Relaxed crystal structures

Sn3GeO5 (Cc), no spin, relaxed in r2SCANh:
{"group": "Cc", "cell": {"a": 7.699, "b": 7.837, "c": 10.004, "beta": 90.18}, "sites": [["Sn", "4a", 0, 0.0037, 0], ["Sn", "4a", 0.1969, 0.3083, 0.2433], ["Sn", "4a", 0.2594, 0.2315, 0.7484], ["Ge", "4a", 0.4516, 0.0597, 0.0256], ["O", "4a", 0.1481, 0.4856, 0.0883], ["O", "4a", 0.2663, 0.0538, 0.5838], ["O", "4a", 0.4231, 0.2693, 0.088], ["O", "4a", 0.4472, 0.0701, 0.8506], ["O", "4a", 0.4864, 0.3397, 0.6661]]}

Sn24Ge7O37(CO3) (P1), no spin, relaxed in r2SCANh:
{"group": "P1", "cell": {"a": 11.851, "b": 11.456, "c": 11.008, "alpha": 117.96, "beta": 114.36, "gamma": 78.23}, "sites": [["Sn", "1a", 0.4996, 0.9979, 0.2512], ["Sn", "1a", -0.003, 0.4967, 0.2319], ["Sn", "1a", 0.4597, 0.2552, 0.121], ["Sn", "1a", 0.01, 0.7325, 0.0989], ["Sn", "1a", 0.2137, 0.7586, -0.0427], ["Sn", "1a", 0.2205, 0.2406, 0.2054], ["Sn", "1a", 0.4927, 1.0009, 0.7639], ["Sn", "1a", -0.0102, 0.4906, 0.7318], ["Sn", "1a", 0.4884, 0.2756, 0.643], ["Sn", "1a", 0.0312, 0.752, 0.6178], ["Sn", "1a", 0.2197, 0.7645, 0.4375], ["Sn", "1a", 0.2312, 0.2432, 0.7101], ["Sn", "1a", 0.9984, 0.9929, 0.4601], ["Sn", "1a", 0.4638, 0.4988, 0.4893], ["Sn", "1a", 0.9512, 0.252, 0.3506], ["Sn", "1a", 0.5135, 0.761, 0.3867], ["Sn", "1a", 0.7565, 0.7546, 0.2964], ["Sn", "1a", 0.7225, 0.2555, 0.4556], ["Sn", "1a", 0.9592, 1.0085, 0.0025], ["Sn", "1a", 0.4609, 0.5065, 1.0014], ["Sn", "1a", 0.9448, 0.2455, 0.8456], ["Sn", "1a", 0.509, 0.7554, 0.8717], ["Sn", "1a", 0.7531, 0.7489, 0.7779], ["Sn", "1a", 0.7223, 0.2682, 0.9725], ["C", "1a", 0.3276, 1.0062, 0.4538], ["Ge", "1a", 0.2054, 0.466, 0.0551], ["Ge", "1a", 0.2775, 0.9774, 0.9113], ["Ge", "1a", 0.2105, 0.466, 0.5576], ["Ge", "1a", 0.7579, 0.9757, 0.6481], ["Ge", "1a", 0.7085, 0.4781, 0.3115], ["Ge", "1a", 0.7519, 0.9761, 0.1452], ["Ge", "1a", 0.7114, 0.4788, 0.8071], ["O", "1a", 0.3948, 0.3273, 0.2952], ["O", "1a", 0.0657, 0.8473, 0.0275], ["O", "1a", 0.3622, 0.4196, 0.0758], ["O", "1a", 0.0935, 0.8638, 0.3162], ["O", "1a", 0.3356, 0.9465, 0.5371], ["O", "1a", 0.127, 0.3995, 0.8613], ["O", "1a", 0.3671, 0.943, 0.3491], ["O", "1a", 0.1449, 0.3954, 0.1271], ["O", "1a", 0.2757, 0.1493, 0.9993], ["O", "1a", 0.1879, 0.6364, 0.1333], ["O", "1a", 0.4022, 0.338, 0.802], ["O", "1a", 0.0894, 0.8546, 0.5437], ["O", "1a", 0.3661, 0.4203, 0.5735], ["O", "1a", 0.1387, 0.891, 0.8385], ["O", "1a", 0.3455, 0.9156, 0.0512], ["O", "1a", 0.1257, 0.4039, 0.3641], ["O", "1a", 0.366, 0.9165, 0.8016], ["O", "1a", 0.1487, 0.3849, 0.6185], ["O", "1a", 0.286, 0.1229, 0.4876], ["O", "1a", 0.1963, 0.6358, 0.6417], ["O", "1a", 0.8977, 0.335, 0.5352], ["O", "1a", 0.573, 0.8267, 0.2718], ["O", "1a", 0.8578, 0.4178, 0.3101], ["O", "1a", 0.6065, 0.9228, 0.5858], ["O", "1a", 0.8461, 0.9113, 0.779], ["O", "1a", 0.6207, 0.4257, 0.1185], ["O", "1a", 0.8187, 0.9132, 0.5094], ["O", "1a", 0.6411, 0.4006, 0.3704], ["O", "1a", 0.7698, 0.1485, 0.2429], ["O", "1a", 0.6953, 0.65, 0.3992], ["O", "1a", 0.8959, 0.3438, 0.0376], ["O", "1a", 0.5756, 0.8242, 0.7659], ["O", "1a", 0.8593, 0.4151, 0.8039], ["O", "1a", 0.5987, 0.9251, 0.0758], ["O", "1a", 0.8364, 0.9059, 0.2687], ["O", "1a", 0.6126, 0.4156, 0.6171], ["O", "1a", 0.8152, 0.9159, 0.0061], ["O", "1a", 0.6417, 0.4012, 0.8649], ["O", "1a", 0.7701, 0.1491, 0.7454], ["O", "1a", 0.6984, 0.6501, 0.8889]]}
